Relaxed structures: P-4m2 AlInP2(100) [zincblende (110)] on Pm-3m SrTiO3(100)

2 cells of AlInP2(100) on 3 of SrTiO3(100), with [010] along [010]; the film is strained by +2.9% and −2.4% in the plane and −0.6% along its normal. The learned potential PET-MAD placed the film on the substrate, for up to three pairs of terminations. DFT then relaxed up to 6 Å on each side of the interface, with the rest of the substrate held and the rest of the film rigid, and the same atoms of each slab alone.

The interface (10 Al, 10 In, 45 O, 20 P, 15 Sr and 15 Ti atoms), relaxed in r2SCAN+rVV10:
115
Lattice="3.902 0 0 0 11.7059 0 0 0 51.84" pbc="T T F"
O 1.989 0.035 6.753
Ti 1.89 1.905 6.847
O 0.046 1.98 6.759
O 1.989 3.937 6.753
Ti 1.89 5.806 6.847
O 0.046 5.881 6.759
O 1.989 7.839 6.753
Ti 1.89 9.708 6.847
O 0.046 9.783 6.759
Sr 3.867 3.886 8.587
Sr 3.867 7.787 8.587
Sr 3.867 11.69 8.587
O 1.97 1.957 8.688
O 1.97 5.859 8.688
O 1.97 9.761 8.688
O 1.979 0.001 10.639
O 0.022 1.952 10.638
O 1.979 3.902 10.639
O 0.022 5.854 10.638
O 1.979 7.804 10.639
O 0.022 9.756 10.638
Ti 1.908 1.948 10.655
Ti 1.908 5.85 10.655
Ti 1.908 9.752 10.655
Sr 0 0 12.577
O 1.951 1.951 12.577
Sr 0 3.902 12.577
O 1.951 5.853 12.577
Sr 0 7.804 12.577
O 1.951 9.755 12.577
O 1.951 0 14.528
O 0 1.951 14.528
Ti 1.951 1.951 14.528
O 1.951 3.902 14.528
O 0 5.853 14.528
Ti 1.951 5.853 14.528
O 1.951 7.804 14.528
O 0 9.755 14.528
Ti 1.951 9.755 14.528
Sr 0 0 16.479
O 1.951 1.951 16.479
Sr 0 3.902 16.479
O 1.951 5.853 16.479
Sr 0 7.804 16.479
O 1.951 9.755 16.479
O 1.951 0 18.43
O 0 1.951 18.43
Ti 1.951 1.951 18.43
O 1.951 3.902 18.43
O 0 5.853 18.43
Ti 1.951 5.853 18.43
O 1.951 7.804 18.43
O 0 9.755 18.43
Ti 1.951 9.755 18.43
O 1.952 9.824 20.331
Sr 3.901 4.011 20.363
O 1.952 5.74 20.351
Sr 0.001 7.838 20.357
Sr 3.901 11.59 20.382
O 1.949 1.976 20.47
O 1.953 7.802 22.171
Ti 1.945 1.931 22.29
O 0.002 5.842 22.268
O 0.002 9.754 22.275
O 1.956 0.033 22.403
Ti 1.952 5.941 22.383
Ti 1.951 9.787 22.413
O 1.955 3.827 22.533
O 0.004 1.935 22.645
Sr 0.002 4.101 24.16
O 1.952 6.005 24.223
Sr 0.001 7.863 24.161
O 1.952 9.607 24.199
Sr 3.9 11.61 24.484
O 1.949 1.254 25.247
Al 1.949 2.04 26.812
P 3.9 3.353 26.981
P 3.901 9.174 26.963
Al 1.95 8.117 27.677
P 1.949 0.655 28.906
In 3.899 4.762 29.003
In 3.9 10.79 29.037
P 1.948 6.376 29.18
Al 1.948 1.883 30.988
P 3.899 3.244 31.04
P 3.899 9.146 31.006
Al 1.948 7.785 31.093
P 1.948 0.586 33.028
In 3.898 4.824 33.028
P 1.948 6.438 33.028
In 3.898 10.677 33.028
Al 1.948 1.901 35.016
P 3.9 3.247 35.017
Al 1.948 7.754 35.016
P 3.9 9.1 35.017
P 1.948 0.586 37.006
In 3.898 4.824 37.005
P 1.948 6.438 37.006
In 3.898 10.677 37.005
Al 1.948 1.901 38.993
P 3.9 3.247 38.994
Al 1.948 7.754 38.993
P 3.9 9.1 38.994
In 0.001 4.843 40.946
In 0.001 10.696 40.946
P 1.953 0.614 40.997
P 1.953 6.467 40.997
Al 1.957 1.926 43.028
P 0.006 3.276 42.979
Al 1.957 7.779 43.028
P 0.006 9.129 42.979
In 0.001 5.255 44.496
In 0.001 11.108 44.496
P 1.954 0.774 45.098
P 1.954 6.627 45.098

The strained slab of P-4m2 AlInP2(100) [zincblende (110)] alone (10 Al, 10 In and 20 P atoms), relaxed in r2SCAN+rVV10:
40
Lattice="3.902 0 0 0 11.7059 0 0 0 32" pbc="T T F"
P 3.892 3.339 6.843
P 3.892 9.191 6.843
Al 1.941 2.276 7.546
Al 1.941 8.129 7.546
In 3.892 4.792 8.953
In 3.892 10.645 8.953
P 1.941 0.545 9.124
P 1.941 6.398 9.124
P 3.89 3.267 11.033
P 3.89 9.12 11.033
Al 1.939 1.9 11.099
Al 1.939 7.753 11.099
P 1.937 0.567 13.061
In 3.886 4.806 13.06
P 1.937 6.42 13.061
In 3.886 10.659 13.06
Al 1.936 1.883 15.049
P 3.888 3.229 15.049
Al 1.936 7.736 15.049
P 3.888 9.082 15.049
P 1.937 0.567 17.038
In 3.886 4.806 17.037
P 1.937 6.42 17.038
In 3.886 10.659 17.037
Al 1.936 1.883 19.026
P 3.888 3.229 19.027
Al 1.936 7.736 19.026
P 3.888 9.082 19.027
P 1.941 0.596 21.029
In 3.891 4.824 20.978
P 1.941 6.449 21.029
In 3.891 10.678 20.978
P 3.896 3.258 23.011
P 3.896 9.111 23.011
Al 1.945 1.908 23.06
Al 1.945 7.761 23.06
In 3.892 5.237 24.529
In 3.892 11.09 24.529
P 1.943 0.756 25.131
P 1.943 6.609 25.131

The interface (10 Al, 10 In, 45 O, 20 P, 15 Sr and 15 Ti atoms), relaxed in r2SCAN+rVV10:
115
Lattice="3.902 0 0 0 11.7059 0 0 0 51.2" pbc="T T F"
O 1.948 1.948 6.737
O 1.948 5.85 6.737
O 1.948 9.752 6.737
Sr 0.004 0.002 6.945
Sr 0.004 3.904 6.945
Sr 0.004 7.806 6.945
Ti 1.952 1.952 8.637
Ti 1.952 5.854 8.637
Ti 1.952 9.756 8.637
O 3.901 1.949 8.683
O 1.95 3.9 8.682
O 3.901 5.851 8.683
O 1.95 7.802 8.682
O 3.901 9.753 8.683
O 1.95 11.704 8.682
O 1.95 1.949 10.648
O 1.95 5.851 10.648
O 1.95 9.753 10.648
Sr 0.002 0.001 10.691
Sr 0.002 3.903 10.691
Sr 0.002 7.805 10.691
O 1.951 0 12.583
O 0 1.951 12.583
Ti 1.951 1.951 12.583
O 1.951 3.902 12.583
O 0 5.853 12.583
Ti 1.951 5.853 12.583
O 1.951 7.804 12.583
O 0 9.755 12.583
Ti 1.951 9.755 12.583
Sr 0 0 14.534
O 1.951 1.951 14.534
Sr 0 3.902 14.534
O 1.951 5.853 14.534
Sr 0 7.804 14.534
O 1.951 9.755 14.534
O 1.951 0 16.485
O 0 1.951 16.485
Ti 1.951 1.951 16.485
O 1.951 3.902 16.485
O 0 5.853 16.485
Ti 1.951 5.853 16.485
O 1.951 7.804 16.485
O 0 9.755 16.485
Ti 1.951 9.755 16.485
Sr 0 0 18.436
O 1.951 1.951 18.436
Sr 0 3.902 18.436
O 1.951 5.853 18.436
Sr 0 7.804 18.436
O 1.951 9.755 18.436
O 1.958 0.013 20.314
Ti 1.94 1.944 20.396
O 0.003 1.957 20.428
O 1.954 3.881 20.369
O 0 5.827 20.408
Ti 1.95 5.881 20.356
O 1.954 7.779 20.407
O 0.007 9.747 20.352
Ti 1.94 9.827 20.393
Sr 3.899 3.858 22.242
O 1.948 5.722 22.348
Sr 3.896 7.976 22.267
O 1.969 9.859 22.292
O 1.951 1.882 22.389
Sr 3.879 0.021 22.509
O 1.957 7.691 23.842
O 1.954 3.92 24.078
Ti 1.95 5.958 24.173
O 0.026 9.705 24.156
Ti 1.869 9.843 24.298
Ti 1.948 2.112 24.383
O 1.955 11.654 24.436
O 0 1.735 24.613
O 0.007 6.056 24.882
Al 0.011 7.12 26.413
Al 3.901 1.332 26.492
P 1.963 8.445 26.453
P 1.95 2.499 26.8
P 0.004 5.812 28.437
P 0.004 11.521 28.371
In 1.955 9.943 28.474
In 1.955 4.247 28.587
Al 0.004 1.179 30.383
P 1.955 2.552 30.462
Al 0.004 7.083 30.461
P 1.955 8.412 30.477
In 1.953 4.137 32.436
P 0.004 5.752 32.437
In 1.953 9.99 32.436
P 0.004 11.604 32.437
Al 0.004 1.214 34.425
P 1.956 2.56 34.426
Al 0.004 7.067 34.425
P 1.956 8.413 34.426
In 1.953 4.137 36.414
P 0.004 5.752 36.414
In 1.953 9.99 36.414
P 0.004 11.604 36.414
Al 0.004 1.214 38.402
P 1.956 2.56 38.403
Al 0.004 7.067 38.402
P 1.956 8.413 38.403
In 1.959 4.156 40.355
P 0.009 5.78 40.405
In 1.959 10.009 40.355
P 0.009 11.633 40.405
Al 0.013 1.239 42.437
P 1.964 2.589 42.387
Al 0.013 7.092 42.437
P 1.964 8.442 42.387
In 1.959 4.568 43.905
In 1.959 10.421 43.905
P 0.01 0.087 44.507
P 0.01 5.94 44.507

The interface (10 Al, 10 In, 45 O, 20 P, 15 Sr and 15 Ti atoms), relaxed in r2SCAN+rVV10:
115
Lattice="3.902 0 0 0 11.7059 0 0 0 51.2" pbc="T T F"
O 1.948 1.948 6.57
O 1.948 5.85 6.57
O 1.948 9.752 6.57
Sr 0.004 0.002 6.778
Sr 0.004 3.904 6.778
Sr 0.004 7.806 6.778
O 3.901 1.949 8.516
Ti 1.952 1.952 8.47
O 1.95 3.9 8.515
Ti 1.952 5.854 8.47
O 3.901 5.851 8.516
O 1.95 7.802 8.515
Ti 1.952 9.756 8.47
O 3.901 9.753 8.516
O 1.95 11.704 8.515
Sr 0.002 0.001 10.524
O 1.95 1.949 10.481
Sr 0.002 3.903 10.524
O 1.95 5.851 10.481
Sr 0.002 7.805 10.524
O 1.95 9.753 10.481
O 1.951 0 12.416
O 0 1.951 12.416
Ti 1.951 1.951 12.416
O 1.951 3.902 12.416
O 0 5.853 12.416
Ti 1.951 5.853 12.416
O 1.951 7.804 12.416
O 0 9.755 12.416
Ti 1.951 9.755 12.416
Sr 0 0 14.367
O 1.951 1.951 14.367
Sr 0 3.902 14.367
O 1.951 5.853 14.367
Sr 0 7.804 14.367
O 1.951 9.755 14.367
O 1.951 0 16.318
O 0 1.951 16.318
Ti 1.951 1.951 16.318
O 1.951 3.902 16.318
O 0 5.853 16.318
Ti 1.951 5.853 16.318
O 1.951 7.804 16.318
O 0 9.755 16.318
Ti 1.951 9.755 16.318
Sr 0 0 18.269
O 1.951 1.951 18.269
Sr 0 3.902 18.269
O 1.951 5.853 18.269
Sr 0 7.804 18.269
O 1.951 9.755 18.269
O 1.963 11.704 20.146
Ti 1.927 1.948 20.216
O 0.01 1.954 20.22
O 1.959 3.888 20.217
O 0.006 5.842 20.223
Ti 1.933 5.878 20.182
O 0.008 9.742 20.216
Ti 1.935 9.814 20.232
O 1.958 7.79 20.252
Sr 3.878 3.84 22.137
O 1.97 1.841 22.166
O 1.958 5.763 22.168
Sr 3.89 7.952 22.164
O 1.966 9.874 22.177
Sr 3.869 0.026 22.305
O 1.956 7.723 23.796
O 1.944 3.921 23.927
Ti 1.949 5.931 23.97
O 0.024 1.926 24.052
Ti 1.874 2.108 24.103
O 0.032 9.717 24.069
Ti 1.865 9.832 24.156
O 1.967 11.649 24.373
O 0.002 5.926 24.51
In 0.011 6.956 26.502
P 1.963 8.501 26.512
P 1.981 2.321 26.649
In 0.028 0.82 26.705
P 0.014 5.149 28.342
Al 1.965 3.786 28.474
Al 1.965 9.53 28.6
P 0.015 10.857 28.561
In 0.016 6.616 30.441
In 0.014 0.847 30.476
P 1.965 2.467 30.479
P 1.967 8.214 30.551
Al 1.965 3.755 32.473
P 0.015 5.101 32.474
Al 1.965 9.608 32.473
P 0.015 10.954 32.474
In 0.013 0.825 34.462
P 1.966 2.44 34.463
In 0.013 6.678 34.462
P 1.966 8.293 34.463
Al 1.965 3.755 36.451
P 0.015 5.101 36.451
Al 1.965 9.608 36.451
P 0.015 10.954 36.451
In 0.013 0.825 38.439
P 1.966 2.44 38.44
In 0.013 6.678 38.439
P 1.966 8.293 38.44
Al 1.97 3.776 40.398
Al 1.97 9.629 40.398
P 0.019 5.135 40.459
P 0.019 10.988 40.459
P 1.975 2.417 42.364
P 1.975 8.27 42.364
In 0.025 0.817 42.533
In 0.025 6.67 42.533
Al 1.97 4.142 43.944
Al 1.97 9.995 43.944
P 0.021 5.204 44.631
P 0.021 11.056 44.631

The strained slab of P-4m2 AlInP2(100) [zincblende (110)] alone (10 Al, 10 In and 20 P atoms), relaxed in r2SCAN+rVV10:
40
Lattice="3.902 0 0 0 11.7059 0 0 0 32" pbc="T T F"
P 1.958 2.601 6.862
P 1.959 8.454 6.862
In 0.007 1.218 7.45
In 0.008 7.071 7.45
Al 1.959 3.739 8.934
Al 1.959 9.591 8.934
P 0.008 5.098 8.982
P 0.008 10.952 8.982
In 0.007 0.822 11.005
P 1.958 2.442 10.975
In 0.007 6.675 11.005
P 1.958 8.295 10.975
Al 1.956 3.74 12.974
P 0.006 5.086 12.975
Al 1.956 9.593 12.974
P 0.006 10.939 12.975
In 0.004 0.81 14.963
P 1.956 2.425 14.963
In 0.004 6.663 14.963
P 1.956 8.278 14.963
Al 1.956 3.74 16.951
P 0.006 5.086 16.952
Al 1.956 9.593 16.951
P 0.006 10.939 16.952
In 0.004 0.81 18.94
P 1.956 2.425 18.94
In 0.004 6.663 18.94
P 1.956 8.278 18.94
Al 1.96 3.761 20.899
Al 1.96 9.614 20.899
P 0.01 5.12 20.96
P 0.01 10.973 20.96
P 1.965 2.402 22.864
P 1.965 8.255 22.864
In 0.015 0.802 23.034
In 0.015 6.655 23.034
Al 1.961 4.127 24.444
Al 1.961 9.98 24.444
P 0.012 5.189 25.132
P 0.012 11.042 25.132
